Relaxed crystal structures

Na2ZnPtO4 (P2/m), relaxed in r2SCAN:
{"group": "P2/m", "cell": {"a": 5.422, "b": 3.099, "c": 5.525, "beta": 109.46}, "sites": [["Na", "1a", 0, 0, 0], ["Na", "1e", 0.5, 0.5, 0], ["Zn", "1f", 0, 0.5, 0.5], ["Pt", "1g", 0.5, 0, 0.5], ["O", "2m", 0.2448, 0, 0.7037], ["O", "2n", 0.2826, 0.5, 0.2964]]}

Na2ZnPtO4 (P2/c), relaxed in r2SCAN:
{"group": "P2/c", "cell": {"a": 5.513, "b": 6.241, "c": 5.379, "beta": 108.84}, "sites": [["Na", "2e", 0, 0.1269, 0.25], ["Na", "2e", 0, 0.6188, 0.25], ["Zn", "2f", 0.5, 0.3878, 0.25], ["Pt", "2f", 0.5, 0.876, 0.25], ["O", "4g", 0.7008, 0.8818, 0.9913], ["O", "4g", 0.7072, 0.361, 0.9797]]}
